Relaxed structures from a DFT study of these cases:
- the reaction Al(Me2amd)2* + F* + H(Me2amd)(g) → Al(Me2amd)3* + HF(g) (Me2amd = N,N'-dimethylacetamidinate) at a top Al atom (originally bonded to 5 F) on amorphous AlF3
- the reaction Al(Me2amd)3* → Al vacancy + Al(Me2amd)3(g) (Me2amd = N,N'-dimethylacetamidinate) at a top Al atom (originally bonded to 5 F) on amorphous AlF3
- the reaction Al* + 3 F* → Al vacancy + AlF3(g) at a top Al atom (originally bonded to 5 F) on amorphous AlF3
- the reaction Al* + 3 F* + 3 H(Me2amd)(g) → Al vacancy + Al(Me2amd)3(g) + 3 HF(g) (Me2amd = N,N'-dimethylacetamidinate) at a top Al atom (originally bonded to 5 F) on amorphous AlF3
- a top Al atom (originally bonded to 5 F) carrying 2 Me2amd (the surface has 2 F fewer; Me2amd = N,N'-dimethylacetamidinate) on amorphous AlF3
- a top Al atom (originally bonded to 5 F) carrying 3 Me2amd (the surface has 3 F fewer; Me2amd = N,N'-dimethylacetamidinate) on amorphous AlF3

They can include metastable forms and reference structures, such as a clean host or a free molecule. Learned potentials proposed many of the starting structures, and made any amorphous part.

A slab (Al26C12F75H27N6), relaxed in r2SCAN+rVV10 with the first 46 atoms held:
146
Lattice="11.8 0 0 0 11.8 0 0 0 30" pbc="T T F"
F 4.232 4.825 6
F 7.532 1.779 6.13
F 10.342 5.325 6.443
F 2.016 9.974 6.829
F 7.903 9.888 6.899
Al 4.697 4.267 7.444
F 6.122 3.341 7.53
Al 11.364 5.458 7.707
F 3.71 11.646 7.723
Al 7.35 1.844 7.753
F 1.009 4.67 7.779
F 11.747 7.155 7.963
F 8.115 0.281 8.149
F 3.412 3.431 8.271
Al 2.283 10.611 8.316
F 5.844 1.202 8.478
F 8.47 3.032 8.482
Al 7.776 10.323 8.475
F 5.192 5.487 8.572
F 8.336 5.902 8.649
F 10.634 9.55 8.709
F 6.002 10.549 8.81
F 1.229 0.101 8.916
F 10.462 4.67 9.047
F 7.917 8.578 9.028
F 1.334 9.37 9.172
Al 4.735 11.797 9.189
F 10.519 0.716 9.45
Al 11.653 8.364 9.37
F 3.644 1.397 9.634
Al 8.75 4.389 9.651
F 3.485 10.546 9.693
F 10.215 7.314 9.765
F 1.349 2.265 10.023
F 6.98 4.283 10.031
F 1.316 7.132 9.981
Al 8.42 7.184 9.966
Al 3.026 3.008 10.056
Al 0.193 0.911 10.197
F 8.186 10.702 10.195
F 4.612 3.821 10.345
F 2.213 4.594 10.252
F 6.625 6.798 10.317
F 7.722 1.379 10.414
Al 5.566 5.362 10.387
F 4.015 6.357 10.532
F 5.349 0.24 10.859
F 8.82 5.684 10.906
F 9.267 3.353 11.015
F 11.478 8.992 11.094
Al 2.305 6.202 11.177
F 0.543 11.402 11.337
Al 8.457 0.212 11.359
F 11.204 1.894 11.49
F 8.543 8.072 11.554
F 3.25 2.463 11.757
F 9.929 11.105 11.824
F 0.73 5.899 11.931
F 5.33 9.861 12.013
F 5.858 5.115 12.128
F 2.477 7.627 12.258
Al 11.406 10.18 12.402
F 5.332 7.489 12.507
F 7.143 11.603 12.49
F 8.988 1.408 12.578
Al 10.043 2.829 12.559
F 11.089 4.223 12.566
F 3.09 5.193 12.584
Al 5.322 11.56 12.573
F 3.474 11.716 12.555
F 10.213 6.664 12.844
F 1.37 1.692 12.982
F 1.106 9.509 13.075
Al 3.173 1.563 13.292
F 7.65 6.415 13.321
Al 8.907 7.798 13.344
F 10.155 9.172 13.278
F 5.027 1.345 13.401
Al 11.62 5.699 13.442
Al 5.944 6.206 13.52
F 7.364 8.938 13.527
Al 5.518 8.96 13.561
F 11.59 11.411 13.81
F 9.07 3.628 13.852
F 3.764 8.999 13.883
F 10.982 2.126 13.956
Al 2.087 8.224 13.983
F 3.267 3.11 14.142
F 0.534 7.215 14.054
F 1.212 4.766 14.183
F 5.541 10.669 14.185
Al 0.524 1.085 14.433
Al 3.006 4.918 14.417
F 4.914 5.137 14.38
F 2.931 6.718 14.572
F 2.383 0.732 14.73
H 7.793 1.394 14.657
F 5.764 7.555 14.761
F 10.621 5.291 14.859
N 9.116 7.599 15.265
H 9.124 0.51 15.404
H 10.853 8.75 15.507
F 1.765 8.946 15.475
C 8.282 1.187 15.607
Al 9.559 4.071 15.71
H 9.368 9.682 15.757
N 8.113 5.551 15.879
C 9.844 8.707 15.915
F 3.041 4.659 16.087
C 8.347 6.854 16.083
H 7.563 0.658 16.239
N 0.187 1.26 16.23
N 8.719 2.424 16.202
H 6.766 3.994 16.262
H 6.036 5.586 16.386
H 0.152 10.976 16.441
N 11.501 3.545 16.49
C 6.939 5.014 16.598
C 0.35 2.469 16.861
H 1.09 5.113 16.862
C 0.55 0.043 16.974
H 11.197 5.578 16.981
H 9.947 8.538 16.987
H 1.627 11.677 17.066
C 0.105 4.779 17.19
H 6.607 7.375 17.198
C 7.684 7.53 17.263
H 7.863 8.6 17.274
C 8.763 2.634 17.518
H 7.07 4.997 17.681
H 2.049 3.352 17.787
N 9.23 3.833 17.784
H 0.106 0.048 17.973
C 1.348 2.541 17.991
H 1.911 1.62 18.095
H 8.007 7.098 18.214
H 8.78 0.656 18.319
H 0.126 4.645 18.272
H 7.24 1.488 18.481
C 8.323 1.625 18.529
H 0.857 2.759 18.943
C 9.314 4.368 19.115
H 9.7 5.386 19.065
H 8.586 1.93 19.539
H 8.338 4.412 19.618
H 9.993 3.801 19.766

A slab (Al26C12F75H27N6), relaxed in r2SCAN+rVV10 with the first 46 atoms held:
146
Lattice="11.8 0 0 0 11.8 0 0 0 30" pbc="T T F"
F 4.232 4.825 6
F 7.532 1.779 6.13
F 10.342 5.325 6.443
F 2.016 9.974 6.829
F 7.903 9.888 6.899
Al 4.697 4.267 7.444
F 6.122 3.341 7.53
Al 11.364 5.458 7.707
F 3.71 11.646 7.723
Al 7.35 1.844 7.753
F 1.009 4.67 7.779
F 11.747 7.155 7.963
F 8.115 0.281 8.149
F 3.412 3.431 8.271
Al 2.283 10.611 8.316
F 5.844 1.202 8.478
F 8.47 3.032 8.482
Al 7.776 10.323 8.475
F 5.192 5.487 8.572
F 8.336 5.902 8.649
F 10.634 9.55 8.709
F 6.002 10.549 8.81
F 1.229 0.101 8.916
F 10.462 4.67 9.047
F 7.917 8.578 9.028
F 1.334 9.37 9.172
Al 4.735 11.797 9.189
F 10.519 0.716 9.45
Al 11.653 8.364 9.37
F 3.644 1.397 9.634
Al 8.75 4.389 9.651
F 3.485 10.546 9.693
F 10.215 7.314 9.765
F 1.349 2.265 10.023
F 6.98 4.283 10.031
F 1.316 7.132 9.981
Al 8.42 7.184 9.966
Al 3.026 3.008 10.056
Al 0.193 0.911 10.197
F 8.186 10.702 10.195
F 4.612 3.821 10.345
F 2.213 4.594 10.252
F 6.625 6.798 10.317
F 7.722 1.379 10.414
Al 5.566 5.362 10.387
F 4.015 6.357 10.532
F 5.349 0.24 10.859
F 8.82 5.684 10.906
F 9.266 3.354 11.017
F 11.478 8.993 11.093
Al 2.305 6.202 11.176
F 0.543 11.403 11.337
Al 8.457 0.212 11.359
F 11.203 1.894 11.49
F 8.543 8.072 11.554
F 3.25 2.463 11.757
F 9.929 11.106 11.825
F 0.729 5.899 11.931
F 5.328 9.861 12.013
F 5.859 5.114 12.128
F 2.477 7.627 12.258
Al 11.406 10.18 12.402
F 5.332 7.488 12.507
F 7.142 11.602 12.49
F 8.986 1.409 12.579
Al 10.042 2.829 12.561
F 11.089 4.222 12.569
F 3.09 5.193 12.584
Al 5.322 11.56 12.572
F 3.474 11.716 12.555
F 10.214 6.664 12.844
F 1.37 1.692 12.982
F 1.107 9.509 13.074
Al 3.173 1.564 13.292
F 7.651 6.415 13.319
Al 8.908 7.798 13.344
F 10.156 9.172 13.278
F 5.027 1.344 13.402
Al 11.621 5.699 13.442
Al 5.946 6.206 13.519
F 7.363 8.939 13.526
Al 5.518 8.96 13.56
F 11.592 11.409 13.811
F 9.071 3.626 13.856
F 3.764 8.999 13.883
F 10.981 2.122 13.956
Al 2.087 8.225 13.983
F 3.267 3.11 14.142
F 0.534 7.215 14.054
F 1.213 4.767 14.184
F 5.54 10.669 14.185
Al 0.525 1.084 14.433
Al 3.007 4.918 14.417
F 4.914 5.138 14.378
F 2.931 6.718 14.573
F 2.383 0.732 14.731
H 7.839 1.363 14.669
F 5.764 7.555 14.76
F 10.622 5.292 14.86
N 9.115 7.599 15.265
H 9.169 0.504 15.446
H 10.849 8.755 15.508
F 1.764 8.948 15.474
C 8.316 1.173 15.628
Al 9.564 4.073 15.714
H 9.362 9.683 15.76
N 8.112 5.552 15.877
C 9.84 8.708 15.916
F 3.046 4.659 16.087
C 8.344 6.854 16.082
N 0.188 1.259 16.231
N 8.732 2.422 16.213
H 7.595 0.642 16.256
H 6.767 3.992 16.258
H 6.036 5.584 16.386
H 0.145 10.977 16.448
N 11.508 3.546 16.488
C 6.939 5.012 16.595
C 0.355 2.468 16.86
H 1.108 5.105 16.867
C 0.549 0.042 16.976
H 11.217 5.583 16.971
H 9.945 8.539 16.987
H 1.627 11.672 17.062
C 0.118 4.779 17.188
H 6.601 7.375 17.191
C 7.677 7.531 17.259
H 7.855 8.601 17.268
C 8.778 2.641 17.527
H 7.071 4.994 17.679
H 2.056 3.348 17.785
N 9.24 3.845 17.782
H 0.112 0.053 17.977
C 1.354 2.539 17.989
H 1.916 1.618 18.092
H 7.998 7.101 18.211
H 0.128 4.648 18.271
H 8.833 0.677 18.357
H 7.27 1.469 18.482
C 8.348 1.637 18.546
H 0.865 2.756 18.942
H 9.701 5.413 19.048
C 9.319 4.393 19.107
H 8.587 1.962 19.556
H 8.343 4.439 19.608
H 10 3.837 19.766

A slab (Al26C12F75H27N6), relaxed in r2SCAN+rVV10 with the first 46 atoms held:
146
Lattice="11.8 0 0 0 11.8 0 0 0 30" pbc="T T F"
F 4.232 4.825 6
F 7.532 1.779 6.13
F 10.342 5.325 6.443
F 2.016 9.974 6.829
F 7.903 9.888 6.899
Al 4.697 4.267 7.444
F 6.122 3.341 7.53
Al 11.364 5.458 7.707
F 3.71 11.646 7.723
Al 7.35 1.844 7.753
F 1.009 4.67 7.779
F 11.747 7.155 7.963
F 8.115 0.281 8.149
F 3.412 3.431 8.271
Al 2.283 10.611 8.316
F 5.844 1.202 8.478
F 8.47 3.032 8.482
Al 7.776 10.323 8.475
F 5.192 5.487 8.572
F 8.336 5.902 8.649
F 10.634 9.55 8.709
F 6.002 10.549 8.81
F 1.229 0.101 8.916
F 10.462 4.67 9.047
F 7.917 8.578 9.028
F 1.334 9.37 9.172
Al 4.735 11.797 9.189
F 10.519 0.716 9.45
Al 11.653 8.364 9.37
F 3.644 1.397 9.634
Al 8.75 4.389 9.651
F 3.485 10.546 9.693
F 10.215 7.314 9.765
F 1.349 2.265 10.023
F 6.98 4.283 10.031
F 1.316 7.132 9.981
Al 8.42 7.184 9.966
Al 3.026 3.008 10.056
Al 0.193 0.911 10.197
F 8.186 10.702 10.195
F 4.612 3.821 10.345
F 2.213 4.594 10.252
F 6.625 6.798 10.317
F 7.722 1.379 10.414
Al 5.566 5.362 10.387
F 4.015 6.357 10.532
F 5.319 0.231 10.877
F 9.323 3.285 10.878
F 8.823 5.673 10.911
F 11.505 9.003 11.098
Al 2.309 6.201 11.176
F 0.578 11.409 11.346
Al 8.461 0.208 11.354
F 11.202 1.87 11.488
F 8.532 8.03 11.594
F 3.276 2.459 11.758
F 9.947 11.086 11.804
F 0.742 5.891 11.935
F 5.309 9.861 12.046
F 5.874 5.138 12.14
F 2.476 7.63 12.265
Al 11.428 10.212 12.402
Al 9.949 2.863 12.499
F 11.087 4.21 12.519
F 5.372 7.497 12.529
F 7.132 11.582 12.482
F 8.996 1.348 12.579
F 3.119 5.204 12.603
Al 5.317 11.565 12.591
F 3.447 11.726 12.631
F 10.203 6.623 12.913
F 1.378 1.816 12.988
F 1.094 9.514 13.121
Al 3.166 1.594 13.305
F 10.179 9.17 13.255
F 5.027 1.344 13.42
F 8.788 3.691 13.431
Al 11.627 5.635 13.431
Al 8.938 7.801 13.38
Al 5.958 6.205 13.543
F 7.675 6.407 13.507
F 7.383 8.933 13.577
Al 5.52 8.963 13.591
F 11.628 11.502 13.828
F 10.911 2.17 13.883
F 3.759 8.994 13.906
Al 2.083 8.207 13.987
F 0.543 7.167 14.051
F 3.335 3.125 14.156
F 1.235 4.718 14.175
F 5.546 10.67 14.213
Al 0.489 1.252 14.421
Al 3.022 4.913 14.442
F 4.963 5.144 14.449
F 2.942 6.709 14.587
F 2.275 0.84 14.787
F 5.751 7.568 14.795
F 10.693 5.133 14.874
H 8.163 1.518 15.35
N 9.266 7.728 15.323
H 7.816 3.211 15.48
F 1.754 8.89 15.501
H 10.982 8.928 15.482
H 9.48 9.863 15.533
C 9.955 8.928 15.846
C 8.301 2.387 15.996
N 9.736 2.698 16.136
F 3.028 4.649 16.109
N 0.038 1.645 16.216
C 8.469 7.135 16.228
N 8.325 5.806 16.3
Al 9.919 4.654 16.396
H 0.592 6.869 16.418
C 10.506 1.694 16.51
H 9.138 0.06 16.561
H 6.236 5.697 16.708
H 10.006 8.905 16.935
H 7.808 2.196 16.955
H 7.807 9.052 16.964
H 7.154 4.265 17.12
C 7.187 5.347 17.118
H 1.074 11.744 17.064
C 9.883 0.516 17.217
C 0.907 1.013 17.233
H 1.873 1.512 17.198
H 6.649 7.743 17.164
C 7.707 7.999 17.207
H 1.553 5.777 17.4
C 0.615 6.338 17.366
N 11.257 5.473 17.461
H 10.618 11.556 17.463
H 9.355 0.826 18.123
H 0.494 1.153 18.233
H 7.26 5.675 18.157
H 0.618 7.096 18.156
H 8.035 7.831 18.237
N 9.656 4.332 18.41
C 10.774 5.013 18.61
H 8.084 3.148 19.058
C 8.981 3.617 19.461
H 0.704 5.071 19.847
H 9.596 2.819 19.9
C 11.432 5.254 19.929
H 11.31 6.301 20.217
H 8.656 4.27 20.281
H 11.013 4.629 20.713

A slab (Al26C12F75H27N6), relaxed in r2SCAN+rVV10 with the first 46 atoms held:
146
Lattice="11.8 0 0 0 11.8 0 0 0 30" pbc="T T F"
F 4.232 4.825 6
F 7.532 1.779 6.13
F 10.342 5.325 6.443
F 2.016 9.974 6.829
F 7.903 9.888 6.899
Al 4.697 4.267 7.444
F 6.122 3.341 7.53
Al 11.364 5.458 7.707
F 3.71 11.646 7.723
Al 7.35 1.844 7.753
F 1.009 4.67 7.779
F 11.747 7.155 7.963
F 8.115 0.281 8.149
F 3.412 3.431 8.271
Al 2.283 10.611 8.316
F 5.844 1.202 8.478
F 8.47 3.032 8.482
Al 7.776 10.323 8.475
F 5.192 5.487 8.572
F 8.336 5.902 8.649
F 10.634 9.55 8.709
F 6.002 10.549 8.81
F 1.229 0.101 8.916
F 10.462 4.67 9.047
F 7.917 8.578 9.028
F 1.334 9.37 9.172
Al 4.735 11.797 9.189
F 10.519 0.716 9.45
Al 11.653 8.364 9.37
F 3.644 1.397 9.634
Al 8.75 4.389 9.651
F 3.485 10.546 9.693
F 10.215 7.314 9.765
F 1.349 2.265 10.023
F 6.98 4.283 10.031
F 1.316 7.132 9.981
Al 8.42 7.184 9.966
Al 3.026 3.008 10.056
Al 0.193 0.911 10.197
F 8.186 10.702 10.195
F 4.612 3.821 10.345
F 2.213 4.594 10.252
F 6.625 6.798 10.317
F 7.722 1.379 10.414
Al 5.566 5.362 10.387
F 4.015 6.357 10.532
F 5.352 0.157 10.853
F 8.828 5.68 10.911
F 9.301 3.303 10.98
F 11.462 9.009 11.098
Al 2.249 6.186 11.225
F 0.545 11.425 11.331
Al 8.436 0.192 11.352
F 11.322 1.959 11.456
F 8.527 8.221 11.464
F 3.19 2.494 11.754
F 9.941 11.142 11.767
F 0.615 5.815 11.952
F 5.848 5.221 12.165
F 2.445 7.636 12.27
F 5.346 9.795 12.279
Al 10.182 2.74 12.45
Al 11.41 10.204 12.402
F 7.138 11.646 12.496
F 3.442 11.754 12.548
F 9.06 1.405 12.566
F 2.986 5.2 12.595
Al 5.279 11.565 12.572
F 10.634 4.339 12.768
F 10.183 6.837 12.823
F 1.337 1.679 13.009
H 7.802 3.24 12.997
F 1.129 9.584 13.045
F 7.692 6.587 13.162
Al 8.846 7.966 13.211
F 5.003 1.45 13.279
Al 3.15 1.604 13.295
F 10.12 9.296 13.303
Al 11.501 5.792 13.556
F 5.404 7.413 13.62
F 7.354 9.047 13.647
F 11.55 11.456 13.764
Al 6.216 5.851 13.855
F 10.961 2.17 13.965
F 0.503 7.314 13.986
Al 2.051 8.28 13.99
F 3.687 9.127 13.983
Al 5.509 9.144 14.031
C 7.845 3.198 14.087
F 3.166 3.12 14.167
F 1.104 4.775 14.164
F 5.458 10.999 14.247
H 7.229 2.342 14.377
Al 2.892 4.958 14.449
F 4.724 5.089 14.398
Al 0.555 1.04 14.482
H 8.856 3.033 14.475
N 7.305 4.43 14.575
F 2.838 6.771 14.612
F 2.377 0.743 14.753
F 9.034 7.682 14.945
F 10.607 5.485 14.973
F 1.636 8.993 15.471
C 7.562 4.931 15.729
N 6.904 6.176 15.895
N 5.67 9.104 15.991
H 8.909 11.337 15.978
F 0.135 1.091 16.075
F 2.853 4.705 16.116
H 3.761 10.074 16.306
H 11.407 7.527 16.354
H 3.763 8.337 16.446
N 7.855 9.546 16.4
H 9.902 9.933 16.364
H 9.467 4.499 16.466
Al 8.098 7.652 16.495
C 6.613 9.953 16.473
H 5.114 5.21 16.594
C 8.977 10.451 16.616
H 6.931 0.247 16.655
C 4.354 9.225 16.655
H 8.271 3.238 16.827
C 8.426 4.316 16.764
C 5.82 5.971 16.92
H 5.243 11.568 16.885
H 5.285 6.909 17.028
C 6.273 11.284 17.073
C 11.128 7.292 17.377
N 9.686 7.351 17.503
H 11.522 6.295 17.597
H 8.258 4.772 17.737
H 4.48 9.305 17.738
H 9.046 10.783 17.657
H 6.239 5.696 17.887
H 11.62 8.019 18.03
H 6.45 11.269 18.152
N 7.74 7.568 18.467
C 9.051 7.47 18.663
H 5.809 7.933 19.115
C 6.814 7.866 19.53
H 10.538 6.777 20.02
C 9.742 7.52 19.984
H 7.03 8.821 20.026
H 10.213 8.498 20.115
H 6.789 7.088 20.302
H 9.051 7.358 20.809

A slab (Al26C12F75H27N6), relaxed in r2SCAN+rVV10 with the first 46 atoms held:
146
Lattice="11.8 0 0 0 11.8 0 0 0 30" pbc="T T F"
F 4.232 4.825 6
F 7.532 1.779 6.13
F 10.342 5.325 6.443
F 2.016 9.974 6.829
F 7.903 9.888 6.899
Al 4.697 4.267 7.444
F 6.122 3.341 7.53
Al 11.364 5.458 7.707
F 3.71 11.646 7.723
Al 7.35 1.844 7.753
F 1.009 4.67 7.779
F 11.747 7.155 7.963
F 8.115 0.281 8.149
F 3.412 3.431 8.271
Al 2.283 10.611 8.316
F 5.844 1.202 8.478
F 8.47 3.032 8.482
Al 7.776 10.323 8.475
F 5.192 5.487 8.572
F 8.336 5.902 8.649
F 10.634 9.55 8.709
F 6.002 10.549 8.81
F 1.229 0.101 8.916
F 10.462 4.67 9.047
F 7.917 8.578 9.028
F 1.334 9.37 9.172
Al 4.735 11.797 9.189
F 10.519 0.716 9.45
Al 11.653 8.364 9.37
F 3.644 1.397 9.634
Al 8.75 4.389 9.651
F 3.485 10.546 9.693
F 10.215 7.314 9.765
F 1.349 2.265 10.023
F 6.98 4.283 10.031
F 1.316 7.132 9.981
Al 8.42 7.184 9.966
Al 3.026 3.008 10.056
Al 0.193 0.911 10.197
F 8.186 10.702 10.195
F 4.612 3.821 10.345
F 2.213 4.594 10.252
F 6.625 6.798 10.317
F 7.722 1.379 10.414
Al 5.566 5.362 10.387
F 4.015 6.357 10.532
F 5.366 0.284 10.843
F 8.812 5.682 10.913
F 9.3 3.347 11.048
F 11.517 8.945 11.087
Al 2.294 6.199 11.179
Al 8.51 0.204 11.32
F 0.568 11.382 11.288
F 11.261 1.922 11.511
F 8.524 8.062 11.565
F 9.967 11.025 11.7
F 3.247 2.49 11.761
F 0.701 5.884 11.931
F 5.354 9.924 11.987
F 5.759 5.219 12.136
F 2.483 7.635 12.233
Al 11.437 10.175 12.348
H 7.544 4.15 12.532
F 5.34 7.573 12.491
F 7.172 11.657 12.473
F 9.164 1.264 12.566
F 3.071 5.217 12.603
Al 5.351 11.616 12.552
F 3.517 11.747 12.566
Al 10.096 2.787 12.665
F 11.021 4.254 12.683
H 7.176 2.465 12.778
F 10.148 6.675 12.926
F 1.419 1.541 12.955
F 1.161 9.552 13.017
F 10.185 9.178 13.218
Al 3.195 1.596 13.3
C 7.457 3.387 13.29
F 5.052 1.403 13.385
Al 8.897 7.883 13.367
Al 11.607 5.743 13.469
Al 5.893 6.299 13.537
F 7.617 6.477 13.451
Al 5.51 9.04 13.539
F 7.354 9.012 13.494
F 11.566 11.384 13.722
F 3.758 9.073 13.831
Al 2.099 8.274 13.941
F 11.141 2.109 14.038
N 8.744 3.347 13.987
H 6.642 3.64 13.972
F 0.535 7.285 13.986
F 3.266 3.161 14.131
F 1.194 4.816 14.211
F 5.554 10.738 14.17
Al 2.979 4.961 14.448
F 4.914 5.22 14.437
Al 0.622 0.939 14.457
F 2.93 6.772 14.557
H 7.031 1.499 14.724
F 2.467 0.802 14.781
F 5.721 7.661 14.76
F 10.692 5.414 14.952
C 8.722 2.755 15.195
N 9.102 7.973 15.312
H 8.421 0.672 15.408
F 1.773 8.987 15.432
H 9.26 10.12 15.407
C 7.817 1.583 15.464
H 10.78 9.219 15.512
C 9.731 9.216 15.808
F 0.247 0.793 16.063
F 3.009 4.72 16.109
N 9.523 3.184 16.161
N 8.16 6.045 16.184
C 8.281 7.375 16.185
H 0.681 6.935 16.3
H 7.374 1.614 16.46
Al 9.793 5.055 16.458
H 6.065 5.798 16.495
H 7.057 4.378 16.793
H 10.007 1.283 16.944
C 7.019 5.462 16.903
H 9.709 9.26 16.895
H 7.518 9.245 16.953
H 6.468 7.849 17.203
C 7.504 8.185 17.188
C 9.754 2.281 17.295
C 0.565 6.659 17.343
N 11.135 5.909 17.497
H 1.445 6.075 17.626
H 10.606 2.646 17.865
H 0.551 7.595 17.909
H 8.892 2.226 17.966
H 7.03 5.689 17.97
H 7.903 8.035 18.197
N 9.47 4.918 18.499
C 10.596 5.591 18.671
H 7.853 3.858 19.253
C 8.733 4.388 19.616
H 0.135 6.711 19.915
C 11.195 5.919 19.997
H 9.32 3.676 20.212
H 8.376 5.171 20.299
H 11.693 5.031 20.397
H 10.425 6.208 20.712
